Relaxed point defects in Al7Te8Sb2 (P1)

Each is one defect in a periodic cell, named by the atoms that it adds and removes. Nearby atoms may have rearranged, and its site needn't be the most stable one. Unless it was free, the lattice is the bulk crystal's, which may come from another functional.

One Al vacancy (Al27Sb8Te32, charge +1, atomic moments summing to 1.1 μB), relaxed in r2SCAN+rVV10:
67
Lattice="0.0763 10.3131 10.2483 10.2985 -10.296 0.0413 10.3619 0.0866 -10.3119" pbc="T T T"
Al 18.26 -6.651 -8.547
Te 9.813 2.217 -7.353
Te 17.385 -4.831 -6.971
Al 12.095 -2.254 -6.761
Te 9.682 -1.493 -5.882
Sb 14.083 -2.91 -5.123
Te 12.185 1.089 -4.261
Te 11.131 4.888 -4.237
Te 11.18 -5.314 -3.971
Al 20.105 -3.219 -3.914
Al 9.759 -3.149 -3.793
Al 16.734 -0.768 -3.431
Te 7.188 -3.4 -3.301
Te 17.542 -3.314 -3.33
Al 12.963 -1.303 -3.303
Al 6.448 -0.82 -3.331
Sb 15.494 -6.562 -2.958
Te 8.478 0.709 -2.687
Al 13.941 1.814 -2.384
Al 13.857 -8.553 -2.284
Te 10.92 -1.974 -1.76
Te 14.856 -0.553 -1.553
Te 4.507 -0.631 -1.512
Al 7.054 2.561 -1.481
Sb 14.761 -4.729 -0.843
Al 17.314 -4.001 -0.777
Al 7.01 -3.949 -0.703
Al 19.874 -0.483 -0.693
Te 8.873 4.399 -0.692
Te 8.789 -5.934 -0.602
Te 12.302 2.843 -0.536
Te 12.253 -7.589 -0.423
Te 7.876 -1.835 0.615
Te 18.004 -1.863 0.674
Al 14.568 3.683 0.689
Al 4.176 3.515 0.812
Al 0.587 0.869 0.881
Te 16.508 1.863 0.941
Te 6.196 1.759 0.955
Al 7.961 3.62 1.653
Te 11.283 -4.224 1.801
Al 11.989 1.784 1.802
Te 11.326 6.119 1.824
Te 13.052 -0.553 1.902
Te 2.614 -0.488 1.903
Al 8.925 7.07 2.545
Al 8.864 -3.294 2.551
Te 9.767 2.249 3.093
Te 13.755 3.334 3.31
Te 3.657 3.487 3.439
Te 7.173 5.374 3.357
Al 12.079 -2.387 3.586
Al 1.069 4.161 3.59
Al 11.224 4.372 3.801
Al 3.54 0.869 4.013
Al 13.974 0.664 4.137
Te 9.685 -1.551 4.412
Sb 5.535 -0.875 4.356
Sb 5.744 9.393 4.368
Sb 3.835 7.306 5.145
Te 12.186 0.96 6.089
Al 2.745 8.882 6.986
Sb 5.141 3.816 7.333
Te 8.375 0.766 7.577
Te 0.793 7.848 8.475
Al 6.985 2.653 8.838
Sb 4.485 5.699 9.441

One Al vacancy (Al27Sb8Te32, charge +3), loosely relaxed in r2SCAN+rVV10:
67
Lattice="0.0763 10.3131 10.2483 10.2985 -10.296 0.0413 10.3619 0.0866 -10.3119" pbc="T T T"
Al 18.38 -6.617 -8.706
Te 17.383 -4.429 -7.596
Te 9.789 2.324 -7.308
Al 12.053 -2.24 -6.763
Te 9.616 -1.437 -5.997
Sb 13.918 -2.919 -4.997
Te 11.052 4.937 -4.256
Te 10.839 -5.396 -4.088
Al 9.468 -3.195 -4.068
Te 12.072 1.112 -4.137
Te 6.848 -3.104 -3.57
Te 17.478 -3.345 -3.394
Al 16.609 -0.816 -3.395
Al 12.795 -1.276 -3.193
Al 6.419 -0.552 -3.106
Te 8.33 1.06 -3.072
Sb 15.321 -6.403 -2.888
Al 13.922 1.842 -2.338
Al 13.799 -8.446 -2.153
Te 10.802 -2.67 -1.8
Te 11.035 7.956 -1.816
Al 6.99 2.723 -1.581
Te 14.744 -0.562 -1.487
Te 4.437 -0.567 -1.419
Te 8.811 -5.934 -0.798
Al 17.311 -3.99 -0.806
Te 8.907 4.443 -0.76
Sb 14.738 -4.651 -0.677
Al 19.803 -0.417 -0.682
Te 12.353 2.774 -0.395
Te 12.231 -7.502 -0.297
Al 7.016 -4.094 -0.029
Te 8.573 -1.756 0.009
Te 17.969 -1.857 0.667
Al 14.613 3.704 0.739
Al 0.523 0.926 0.908
Te 6.286 1.746 0.876
Te 16.588 1.911 0.928
Al 4.245 3.504 0.891
Al 8.104 3.547 1.579
Te 11.501 -4.24 1.761
Te 11.42 6.122 1.781
Te 2.543 -0.434 1.941
Al 12.273 1.69 1.957
Te 13.506 -0.629 2.199
Al 9.184 -3.099 2.265
Al 8.978 7.039 2.442
Te 9.923 2.157 3.026
Te 7.328 5.268 3.338
Te 13.921 3.314 3.437
Te 3.715 3.436 3.53
Al 12.106 -2.415 3.626
Al 1.156 4.181 3.602
Al 11.315 4.324 3.702
Al 3.445 0.835 4.118
Te 9.701 -1.489 4.306
Sb 5.397 -0.938 4.419
Sb 5.66 8.671 4.413
Al 14.241 0.605 4.503
Sb 3.496 6.971 5.402
Te 12.237 0.945 6.159
Al 9.675 -3.235 6.356
Al 2.682 8.844 7.105
Sb 5.124 3.845 7.334
Te 8.297 0.713 7.525
Al 6.975 2.64 8.769
Sb 4.538 5.735 9.46

One Al vacancy (Al27Sb8Te32, charge -1), relaxed in r2SCAN+rVV10:
67
Lattice="0.0763 10.3131 10.2483 10.2985 -10.296 0.0413 10.3619 0.0866 -10.3119" pbc="T T T"
Al 18.254 -6.675 -8.527
Te 9.812 2.163 -7.358
Te 17.401 -4.966 -6.839
Al 12.14 -2.261 -6.749
Te 9.731 -1.517 -5.852
Sb 14.185 -2.905 -5.182
Te 12.232 1.011 -4.276
Te 11.073 4.825 -4.197
Te 11.204 -5.315 -4.019
Al 20.095 -3.249 -3.888
Al 9.864 -3.095 -3.674
Al 16.75 -0.716 -3.457
Al 6.501 -0.748 -3.375
Te 7.266 -3.347 -3.269
Te 17.535 -3.275 -3.286
Al 13.017 -1.423 -3.293
Sb 15.363 -6.414 -2.934
Te 8.409 0.881 -2.787
Al 13.944 1.797 -2.408
Al 13.841 -8.508 -2.305
Te 11.116 -2.054 -1.695
Te 4.521 -0.588 -1.565
Te 14.902 -0.54 -1.57
Al 6.979 2.645 -1.615
Sb 14.683 -4.623 -0.767
Al 17.265 -3.965 -0.737
Al 7.037 -3.87 -0.667
Al 19.906 -0.484 -0.682
Te 8.828 4.443 -0.725
Te 8.764 -5.93 -0.572
Te 12.297 2.82 -0.557
Te 12.236 -7.58 -0.427
Te 7.865 -1.828 0.678
Te 18.039 -1.841 0.702
Al 14.56 3.677 0.66
Al 4.15 3.559 0.815
Al 0.627 0.854 0.89
Te 6.165 1.815 0.874
Te 16.494 1.847 0.938
Al 7.93 3.639 1.605
Al 11.959 1.745 1.768
Te 11.345 6.12 1.821
Te 11.193 -4.28 1.856
Te 12.98 -0.61 1.885
Te 2.658 -0.499 1.9
Al 8.723 -3.309 2.565
Al 8.956 7.077 2.572
Te 9.733 2.245 3.038
Te 13.726 3.28 3.271
Te 7.177 5.383 3.341
Te 3.631 3.477 3.444
Al 12.027 -2.445 3.594
Al 1.038 4.118 3.627
Al 11.211 4.348 3.779
Al 3.598 0.85 4.029
Al 13.952 0.598 4.097
Sb 5.631 -0.839 4.319
Te 9.658 -1.594 4.443
Sb 5.716 9.335 4.354
Sb 3.802 7.281 5.148
Te 12.177 0.958 6.061
Al 2.747 8.893 6.975
Sb 5.15 3.81 7.337
Te 8.412 0.781 7.601
Te 0.81 7.844 8.477
Al 6.993 2.655 8.849
Sb 4.525 5.701 9.443

One Al vacancy (Al27Sb8Te32, charge -3), relaxed in r2SCAN+rVV10:
67
Lattice="0.0763 10.3131 10.2483 10.2985 -10.296 0.0413 10.3619 0.0866 -10.3119" pbc="T T T"
Al 18.288 -6.658 -8.527
Te 9.868 2.194 -7.369
Te 13.906 -6.803 -6.784
Te 17.51 -4.97 -6.779
Al 12.133 -2.271 -6.713
Te 9.727 -1.467 -5.835
Sb 14.181 -2.882 -5.129
Te 12.245 1.028 -4.25
Te 11.045 4.783 -4.17
Te 11.189 -5.265 -4.072
Al 20.145 -3.249 -3.88
Al 9.832 -3.074 -3.679
Al 6.434 -0.667 -3.441
Al 16.78 -0.72 -3.419
Te 7.229 -3.265 -3.252
Al 13.056 -1.363 -3.25
Te 17.587 -3.268 -3.243
Sb 15.419 -6.387 -2.865
Te 8.385 0.915 -2.81
Al 13.85 -8.469 -2.304
Al 13.904 1.878 -2.326
Te 11.135 -2.063 -1.665
Te 4.518 -0.549 -1.559
Te 14.94 -0.507 -1.55
Al 7.028 2.677 -1.529
Sb 14.753 -4.6 -0.694
Al 6.948 -3.942 -0.668
Al 19.958 -0.473 -0.69
Al 7.043 6.332 -0.724
Te 8.778 -5.917 -0.587
Te 8.883 4.441 -0.646
Te 12.298 -7.549 -0.378
Te 12.314 2.604 -0.428
Al 10.382 0.455 0.368
Te 7.793 -1.911 0.715
Te 7.807 8.484 0.677
Al 14.451 3.545 0.813
Al 0.677 0.867 0.89
Te 6.229 1.821 0.933
Al 4.229 3.566 0.864
Te 16.559 1.847 0.98
Al 8.056 3.606 1.758
Te 11.366 6.144 1.84
Te 11.258 -4.268 1.872
Te 2.68 -0.498 1.943
Te 12.813 -0.442 1.867
Al 8.81 -3.319 2.595
Al 8.988 7.083 2.603
Te 9.882 2.221 2.941
Te 7.13 5.458 3.3
Al 12.145 -2.325 3.501
Te 3.678 3.475 3.488
Al 1.088 4.149 3.656
Al 11.376 4.225 3.71
Al 13.823 0.859 3.942
Al 3.621 0.85 4.072
Sb 5.595 9.502 4.298
Sb 5.654 -0.837 4.359
Te 9.721 -1.607 4.458
Sb 3.83 7.359 5.13
Te 12.173 1.041 6.082
Al 2.76 8.972 6.93
Sb 5.186 3.793 7.346
Te 8.436 0.793 7.615
Te 0.87 7.868 8.47
Al 6.993 2.643 8.885
Sb 4.466 5.569 9.484

One Al vacancy (Al27Sb8Te32, charge +2, atomic moments summing to 0.5 μB), relaxed in r2SCAN+rVV10:
67
Lattice="0.0763 10.3131 10.2483 10.2985 -10.296 0.0413 10.3619 0.0866 -10.3119" pbc="T T T"
Al 18.322 -6.568 -8.641
Te 17.408 -4.497 -7.397
Te 9.767 2.277 -7.321
Al 12.048 -2.264 -6.721
Te 9.638 -1.508 -5.849
Sb 13.955 -2.942 -4.988
Te 11.091 4.896 -4.196
Te 12.086 1.089 -4.136
Te 11.042 -5.449 -4.031
Al 9.643 -3.282 -3.89
Al 20.06 -3.204 -3.943
Te 17.493 -3.339 -3.351
Al 16.65 -0.798 -3.391
Te 7.108 -3.396 -3.33
Al 6.391 -0.801 -3.312
Al 12.872 -1.268 -3.183
Sb 15.372 -6.466 -2.914
Te 8.311 0.871 -2.854
Al 13.815 -8.528 -2.255
Al 13.918 1.866 -2.333
Te 10.973 -2.638 -1.655
Te 4.48 -0.611 -1.485
Te 14.792 -0.527 -1.482
Al 6.985 2.646 -1.503
Al 17.338 -3.967 -0.777
Te 8.869 -5.989 -0.723
Sb 14.795 -4.76 -0.69
Al 7.153 -3.95 -0.7
Al 19.839 -0.447 -0.701
Te 8.866 4.407 -0.712
Te 12.336 2.945 -0.483
Te 12.255 -7.593 -0.351
Te 8.726 -1.786 0.084
Te 17.987 -1.837 0.686
Al 14.619 3.728 0.727
Al 0.53 0.885 0.918
Te 6.237 1.715 0.922
Te 16.56 1.921 0.933
Al 4.178 3.432 0.916
Al 7.972 3.607 1.632
Te 11.503 -4.302 1.849
Al 12.011 1.803 1.812
Te 11.315 6.137 1.822
Te 13.066 -0.541 1.909
Te 2.548 -0.483 1.957
Al 9.147 -3.219 2.351
Al 8.902 7.068 2.54
Te 9.765 2.218 3.068
Te 13.79 3.349 3.341
Te 7.144 5.36 3.324
Al 12.12 -2.373 3.612
Te 3.691 3.402 3.553
Al 1.118 4.121 3.668
Al 11.238 4.333 3.73
Al 3.46 0.797 4.123
Al 13.955 0.685 4.16
Te 9.699 -1.544 4.347
Sb 5.426 -0.957 4.426
Sb 5.704 9.38 4.373
Sb 3.828 7.296 5.189
Te 12.163 0.959 6.111
Al 2.718 8.881 7.014
Sb 5.106 3.892 7.363
Te 8.309 0.739 7.544
Te 0.738 7.864 8.463
Al 6.975 2.671 8.792
Sb 4.589 5.782 9.538

One Al vacancy (Al27Sb8Te32, charge -2, atomic moments summing to 0.4 μB), loosely relaxed in r2SCAN+rVV10:
67
Lattice="0.0763 10.3131 10.2483 10.2985 -10.296 0.0413 10.3619 0.0866 -10.3119" pbc="T T T"
Al 18.271 -6.648 -8.518
Te 9.831 2.2 -7.339
Te 13.895 -6.823 -6.788
Te 17.463 -4.93 -6.814
Al 12.13 -2.292 -6.738
Te 9.726 -1.51 -5.842
Sb 14.187 -2.899 -5.161
Te 12.24 1.021 -4.28
Te 11.053 4.799 -4.156
Te 11.086 -5.363 -4.115
Al 20.143 -3.239 -3.859
Al 9.83 -3.103 -3.681
Al 16.775 -0.702 -3.463
Al 6.46 -0.662 -3.381
Te 17.573 -3.251 -3.262
Al 13.056 -1.378 -3.287
Te 7.224 -3.263 -3.222
Sb 15.365 -6.373 -2.888
Te 8.408 0.921 -2.747
Al 13.931 1.868 -2.403
Al 13.819 -8.462 -2.291
Te 11.153 -2.059 -1.672
Te 14.934 -0.495 -1.586
Al 6.984 2.694 -1.565
Te 4.505 -0.539 -1.543
Sb 14.704 -4.585 -0.717
Al 17.289 -3.941 -0.71
Al 19.912 -0.468 -0.67
Te 8.835 4.468 -0.679
Te 8.767 -5.893 -0.57
Al 6.976 -3.886 -0.625
Te 12.303 2.671 -0.508
Te 12.248 -7.544 -0.383
Al 10.899 0.608 0.6
Te 7.87 -1.84 0.72
Te 7.77 8.46 0.702
Al 14.481 3.548 0.831
Al 0.627 0.879 0.907
Te 6.166 1.831 0.898
Al 4.173 3.587 0.853
Te 16.552 1.84 0.962
Al 8.007 3.584 1.683
Te 11.368 6.115 1.808
Te 11.246 -4.271 1.884
Te 2.642 -0.507 1.915
Te 12.99 -0.53 1.895
Al 8.803 -3.295 2.606
Al 8.988 7.039 2.594
Te 9.874 2.119 2.807
Te 7.221 5.351 3.382
Te 3.661 3.477 3.482
Al 12.133 -2.378 3.55
Al 1.073 4.141 3.671
Al 11.368 4.189 3.652
Al 3.605 0.842 4.027
Al 13.878 0.863 4.024
Sb 5.639 -0.848 4.315
Sb 5.628 9.493 4.348
Te 9.734 -1.592 4.471
Sb 3.844 7.35 5.164
Te 12.159 1.024 6.081
Al 2.751 8.963 6.959
Sb 5.174 3.843 7.355
Te 8.423 0.802 7.615
Te 0.848 7.878 8.498
Al 6.991 2.67 8.873
Sb 4.472 5.592 9.538

One Sb vacancy (Al28Sb7Te32, charge +1), relaxed in r2SCAN+rVV10:
67
Lattice="0.0763 10.3131 10.2483 10.2985 -10.296 0.0413 10.3619 0.0866 -10.3119" pbc="T T T"
Al 18.318 -6.67 -8.352
Te 9.954 2.258 -7.256
Te 13.991 -6.749 -6.796
Te 17.398 -4.847 -6.842
Al 12.124 -2.213 -6.75
Te 9.701 -1.454 -5.88
Sb 14.11 -2.793 -5.077
Te 11.087 -5.431 -4.156
Te 12.255 1.269 -4.177
Te 11.061 4.958 -4.211
Al 9.798 -3.223 -3.913
Te 7.183 -3.399 -3.423
Al 6.329 -0.802 -3.42
Al 16.726 -0.648 -3.437
Te 17.512 -3.202 -3.299
Al 13.027 -1.156 -3.286
Sb 15.43 -6.431 -2.938
Te 8.365 0.779 -2.726
Al 13.832 -8.471 -2.302
Al 13.85 2.056 -2.209
Te 11.118 -2.307 -1.796
Te 4.461 -0.583 -1.546
Te 14.89 -0.324 -1.53
Al 6.978 2.693 -1.49
Al 7.1 -4.253 -0.979
Sb 14.777 -4.64 -0.765
Al 17.347 -3.965 -0.759
Al 9.392 -0.581 -0.659
Al 19.888 -0.389 -0.693
Te 8.893 4.42 -0.726
Te 12.317 -7.533 -0.365
Te 8.938 -6.023 -0.433
Te 12.235 2.762 -0.275
Te 7.498 -2.115 0.582
Te 18.071 -1.839 0.656
Al 0.622 0.931 0.908
Te 6.229 1.802 0.937
Al 14.621 3.2 0.864
Al 4.232 3.586 0.869
Al 10.832 0.851 0.971
Te 16.752 1.611 1.319
Al 8.01 3.651 1.66
Te 11.268 -4.16 1.833
Te 11.402 6.189 1.779
Te 12.951 -0.412 1.934
Te 2.642 -0.412 1.955
Al 8.997 7.097 2.519
Al 8.827 -3.318 2.578
Te 9.807 2.254 3.007
Te 7.147 5.47 3.241
Te 3.729 3.578 3.505
Al 12.084 -2.286 3.561
Al 1.141 4.255 3.638
Al 11.474 4.267 3.602
Al 13.893 0.93 4.074
Al 3.601 0.953 4.056
Sb 5.586 -0.793 4.349
Sb 5.589 9.467 4.309
Te 9.634 -1.492 4.353
Sb 3.769 7.358 5.16
Te 12.138 1.081 6.078
Al 9.698 -3.213 6.374
Al 2.687 9.001 6.922
Te 8.334 0.909 7.61
Te 0.765 7.957 8.431
Sb 5.028 4.196 8.788
Al 7.068 2.544 9.25

One Sb vacancy (Al28Sb7Te32, charge +3), loosely relaxed in r2SCAN+rVV10:
67
Lattice="0.0763 10.3131 10.2483 10.2985 -10.296 0.0413 10.3619 0.0866 -10.3119" pbc="T T T"
Al 18.284 -6.615 -8.592
Te 9.822 2.298 -7.306
Te 17.396 -4.802 -6.995
Te 13.983 -6.63 -6.759
Al 12.134 -2.225 -6.784
Te 9.704 -1.49 -5.881
Sb 14.15 -2.893 -5.182
Te 10.927 -5.55 -4.186
Te 12.17 1.07 -4.21
Al 9.74 -3.285 -3.949
Te 7.111 -3.329 -3.428
Al 13.041 -1.33 -3.358
Al 16.714 -0.754 -3.428
Te 17.537 -3.327 -3.328
Sb 15.512 -6.475 -2.933
Te 8.524 0.817 -2.641
Al 13.888 -8.46 -2.267
Al 13.936 1.814 -2.348
Al 6.848 -1.087 -2.17
Te 11.162 -2.501 -1.857
Te 11.079 8.024 -1.765
Te 4.383 -0.616 -1.479
Te 14.85 -0.574 -1.542
Al 7.043 2.706 -1.414
Sb 14.798 -4.68 -0.787
Al 6.938 -4.144 -0.841
Te 8.836 -5.959 -0.67
Al 17.352 -3.947 -0.741
Al 9.745 -0.605 -0.667
Te 8.946 4.457 -0.685
Al 19.802 -0.377 -0.615
Te 12.302 -7.538 -0.378
Te 12.377 2.721 -0.422
Te 7.65 -1.884 0.528
Te 17.97 -1.823 0.748
Al 4.248 3.542 0.844
Al 14.561 3.634 0.827
Al 11.234 0.769 0.911
Al 0.607 0.931 0.926
Te 16.566 1.874 0.944
Te 6.293 1.776 0.993
Te 11.263 -4.153 1.724
Al 8.074 3.626 1.66
Te 11.385 6.232 1.688
Te 2.632 -0.42 1.933
Te 13.319 -0.505 2.119
Al 8.994 7.08 2.519
Al 8.87 -3.311 2.554
Te 10.083 2.156 2.959
Te 7.32 5.318 3.398
Te 3.717 3.492 3.462
Al 1.153 4.179 3.459
Al 12.038 -2.355 3.55
Al 11.477 4.433 3.575
Al 12.772 1.442 3.749
Al 3.553 0.868 4.081
Te 9.629 -1.468 4.316
Sb 5.589 -0.829 4.348
Sb 3.327 6.811 5.344
Te 1.029 5.107 5.984
Te 12.132 0.942 6.226
Al 9.694 -3.098 6.426
Al 2.667 8.82 6.991
Sb 5.147 3.778 7.312
Te 8.369 0.758 7.572
Al 6.984 2.629 8.825
Sb 4.427 5.6 9.441

One Sb vacancy (Al28Sb7Te32, charge -1), relaxed in r2SCAN+rVV10:
67
Lattice="0.0763 10.3131 10.2483 10.2985 -10.296 0.0413 10.3619 0.0866 -10.3119" pbc="T T T"
Al 18.29 -6.609 -8.568
Te 9.833 2.249 -7.375
Te 17.486 -4.845 -6.904
Te 13.956 -6.531 -6.84
Al 12.115 -2.279 -6.785
Te 9.702 -1.51 -5.881
Sb 14.11 -2.908 -5.13
Te 10.971 -5.513 -4.177
Te 12.147 1.03 -4.201
Te 10.929 4.821 -4.137
Al 9.73 -3.275 -3.901
Al 20.108 -3.151 -3.744
Al 16.707 -0.754 -3.375
Al 6.507 -0.65 -3.384
Te 7.156 -3.266 -3.346
Te 17.499 -3.304 -3.26
Al 13.006 -1.343 -3.301
Sb 15.435 -6.592 -2.903
Te 8.532 0.828 -2.542
Al 13.793 -8.65 -2.34
Al 13.882 1.835 -2.324
Te 4.352 -0.846 -1.868
Te 11.115 -2.455 -1.786
Te 14.815 -0.55 -1.508
Al 6.993 2.657 -1.393
Sb 14.697 -4.761 -0.786
Al 6.935 -3.999 -0.792
Al 17.241 -3.975 -0.71
Al 19.849 -0.595 -0.658
Te 8.801 -5.891 -0.633
Al 9.631 -0.589 -0.553
Te 8.828 4.45 -0.622
Te 12.24 -7.68 -0.427
Te 12.323 2.724 -0.395
Te 7.699 -1.93 0.724
Te 17.901 -1.844 0.75
Al 14.534 3.66 0.797
Al 0.551 0.801 0.89
Te 16.547 1.905 0.933
Al 4.109 3.481 0.862
Al 11.114 0.812 1.017
Te 6.158 1.748 0.991
Al 7.969 3.582 1.724
Te 11.289 6.178 1.741
Te 2.64 -0.483 1.918
Te 11.43 -4.069 2.091
Te 13.128 -0.451 2.144
Al 8.89 7.06 2.545
Al 8.938 -3.267 2.664
Te 9.866 2.192 2.949
Te 7.154 5.355 3.391
Te 3.621 3.469 3.503
Al 11.41 4.277 3.577
Al 1.042 4.182 3.719
Al 12.164 -2.207 4.025
Al 14.081 1.21 4.041
Al 3.526 0.843 4.08
Sb 5.556 -0.848 4.403
Sb 5.825 9.877 4.372
Te 9.611 -1.512 4.521
Al 3.553 9.06 5.762
Te 12.231 1.016 5.932
Sb 5.137 3.767 7.312
Te 8.372 0.743 7.64
Te 0.842 7.97 8.484
Al 6.995 2.657 8.834
Sb 4.435 5.61 9.412

One Sb vacancy (Al28Sb7Te32, charge -3), loosely relaxed in r2SCAN+rVV10:
67
Lattice="0.0763 10.3131 10.2483 10.2985 -10.296 0.0413 10.3619 0.0866 -10.3119" pbc="T T T"
Al 18.285 -6.66 -8.505
Te 9.856 2.222 -7.308
Te 17.462 -4.87 -6.868
Te 13.962 -6.79 -6.745
Al 12.094 -2.27 -6.699
Te 9.674 -1.509 -5.804
Sb 14.156 -2.897 -5.124
Te 12.196 1.044 -4.223
Te 10.805 4.716 -4.154
Te 11.207 -5.369 -4.126
Al 9.703 -3.288 -3.793
Al 20.162 -3.197 -3.834
Al 16.724 -0.723 -3.38
Te 7.2 -3.377 -3.308
Al 13.021 -1.336 -3.3
Te 17.58 -3.247 -3.243
Sb 15.475 -6.461 -2.872
Te 8.496 0.82 -2.657
Al 13.837 -8.525 -2.385
Al 13.899 1.854 -2.31
Te 4.812 -0.477 -2.124
Te 11.127 -2.352 -1.745
Te 14.842 -0.542 -1.513
Al 7.078 2.618 -1.487
Al 6.984 -4.012 -0.823
Sb 14.747 -4.661 -0.745
Al 17.303 -3.932 -0.689
Te 8.802 -5.958 -0.553
Al 19.889 -0.477 -0.627
Al 9.542 -0.435 -0.647
Te 8.858 4.489 -0.619
Te 12.321 -7.621 -0.386
Te 12.318 2.751 -0.404
Te 7.684 -1.917 0.698
Te 18.001 -1.813 0.785
Al 0.632 0.873 0.928
Al 4.188 3.55 0.874
Al 14.51 3.614 0.9
Al 11.068 0.847 0.993
Te 6.217 1.821 0.964
Te 16.549 1.848 1.001
Al 8.005 3.636 1.731
Te 11.347 6.156 1.824
Te 11.285 -4.211 1.901
Te 2.653 -0.506 1.943
Te 13.127 -0.392 2.075
Al 8.87 -3.287 2.609
Al 8.954 7.067 2.616
Te 9.877 2.237 2.982
Te 7.159 5.396 3.393
Te 3.66 3.503 3.513
Al 12.197 -2.299 3.614
Al 1.065 4.191 3.697
Al 11.515 4.24 3.655
Al 3.573 0.864 4.063
Sb 5.608 -0.821 4.395
Al 14.162 0.822 4.355
Te 9.715 -1.568 4.457
Sb 3.805 7.341 5.202
Al 5.831 9.413 5.17
Te 12.021 1.102 6.116
Al 2.747 9.044 6.859
Sb 5.14 3.803 7.359
Te 8.369 0.775 7.659
Te 0.857 7.946 8.507
Al 6.959 2.659 8.904
Sb 4.482 5.597 9.521

One Sb vacancy (Al28Sb7Te32, charge +2, atomic moments summing to 0.4 μB), relaxed in r2SCAN+rVV10:
67
Lattice="0.0763 10.3131 10.2483 10.2985 -10.296 0.0413 10.3619 0.0866 -10.3119" pbc="T T T"
Al 18.289 -6.615 -8.582
Te 9.827 2.278 -7.339
Te 17.396 -4.789 -7.009
Te 13.974 -6.617 -6.778
Al 12.116 -2.218 -6.783
Te 9.68 -1.492 -5.894
Sb 14.133 -2.89 -5.182
Te 10.917 -5.531 -4.196
Te 12.153 1.075 -4.205
Te 11.149 4.943 -4.234
Al 9.736 -3.264 -3.941
Te 7.123 -3.32 -3.409
Al 13.031 -1.316 -3.364
Al 16.715 -0.756 -3.423
Te 17.551 -3.305 -3.323
Sb 15.522 -6.46 -2.936
Te 8.526 0.823 -2.656
Al 13.886 -8.438 -2.273
Al 13.919 1.826 -2.349
Al 6.825 -1.066 -2.175
Te 11.161 -2.492 -1.85
Te 4.37 -0.585 -1.468
Te 14.836 -0.564 -1.549
Al 7.055 2.715 -1.423
Sb 14.803 -4.686 -0.775
Al 6.942 -4.145 -0.835
Al 17.353 -3.948 -0.754
Te 8.832 -5.968 -0.663
Al 9.727 -0.599 -0.667
Al 19.864 -0.434 -0.667
Te 8.95 4.459 -0.669
Te 12.299 -7.534 -0.379
Te 12.37 2.746 -0.421
Te 7.665 -1.897 0.534
Te 18.003 -1.827 0.716
Al 14.57 3.63 0.816
Al 11.215 0.792 0.9
Al 0.592 0.919 0.9
Al 4.223 3.544 0.875
Te 6.287 1.782 0.979
Te 16.57 1.87 0.955
Al 8.06 3.63 1.661
Te 11.37 6.239 1.685
Te 11.28 -4.172 1.782
Te 2.619 -0.414 1.938
Te 13.267 -0.501 2.095
Al 8.973 7.069 2.516
Al 8.905 -3.3 2.583
Te 10.06 2.172 2.953
Te 7.285 5.321 3.387
Te 3.687 3.513 3.492
Al 12.1 -2.389 3.627
Al 1.099 4.2 3.577
Al 11.474 4.434 3.563
Al 12.797 1.431 3.746
Al 3.537 0.893 4.079
Te 9.675 -1.498 4.368
Sb 5.568 -0.817 4.356
Sb 3.583 6.97 5.257
Te 12.118 0.977 6.221
Al 9.74 -3.233 6.412
Al 2.744 8.832 6.893
Sb 5.147 3.777 7.31
Te 8.37 0.751 7.574
Te 0.788 7.911 8.484
Al 6.98 2.616 8.833
Sb 4.428 5.601 9.434

One Sb vacancy (Al28Sb7Te32, charge -2, atomic moments summing to 0.3 μB), loosely relaxed in r2SCAN+rVV10:
67
Lattice="0.0763 10.3131 10.2483 10.2985 -10.296 0.0413 10.3619 0.0866 -10.3119" pbc="T T T"
Al 18.322 -6.608 -8.565
Te 9.858 2.23 -7.368
Te 17.466 -4.835 -6.931
Al 12.128 -2.264 -6.759
Te 14.003 -6.753 -6.731
Te 9.718 -1.512 -5.863
Sb 14.147 -2.886 -5.135
Te 11.132 -5.417 -4.151
Te 12.176 1.044 -4.199
Te 10.693 4.68 -4.205
Al 9.699 -3.277 -3.85
Al 20.104 -3.225 -3.853
Te 7.176 -3.278 -3.362
Al 16.709 -0.713 -3.387
Te 17.526 -3.249 -3.265
Al 13.02 -1.338 -3.3
Sb 15.475 -6.467 -2.865
Te 8.466 0.775 -2.639
Al 13.814 -8.489 -2.326
Al 13.909 1.874 -2.319
Te 4.667 -0.515 -1.92
Te 11.129 -2.399 -1.779
Te 14.838 -0.524 -1.512
Al 7.068 2.595 -1.481
Al 6.992 -3.946 -0.857
Sb 14.754 -4.662 -0.737
Al 17.311 -3.956 -0.71
Al 9.618 -0.457 -0.661
Al 19.87 -0.475 -0.655
Te 8.821 -5.893 -0.627
Te 8.867 4.46 -0.647
Te 12.302 -7.566 -0.358
Te 12.377 2.777 -0.381
Te 7.736 -1.88 0.685
Te 7.721 8.457 0.731
Al 0.627 0.874 0.887
Al 4.201 3.555 0.895
Al 14.579 3.635 0.899
Al 11.16 0.839 0.974
Te 6.207 1.797 0.976
Te 16.601 1.875 0.958
Al 8.028 3.599 1.701
Te 11.402 6.133 1.785
Te 11.34 -4.193 1.911
Te 2.664 -0.475 1.915
Te 13.217 -0.401 2.132
Al 8.91 -3.278 2.579
Al 9.007 7.033 2.568
Te 9.911 2.199 2.94
Te 7.223 5.367 3.375
Te 3.664 3.494 3.535
Al 12.223 -2.301 3.648
Al 11.517 4.221 3.631
Al 1.078 4.18 3.685
Al 3.55 0.861 4.082
Sb 5.592 -0.816 4.388
Al 14.175 0.895 4.369
Te 9.736 -1.576 4.456
Sb 3.72 7.239 5.338
Al 5.492 9.431 5.615
Te 12.067 1.078 6.122
Al 2.642 8.981 6.962
Sb 5.14 3.831 7.353
Te 8.374 0.78 7.623
Te 0.789 7.871 8.524
Al 6.994 2.696 8.856
Sb 4.501 5.623 9.524
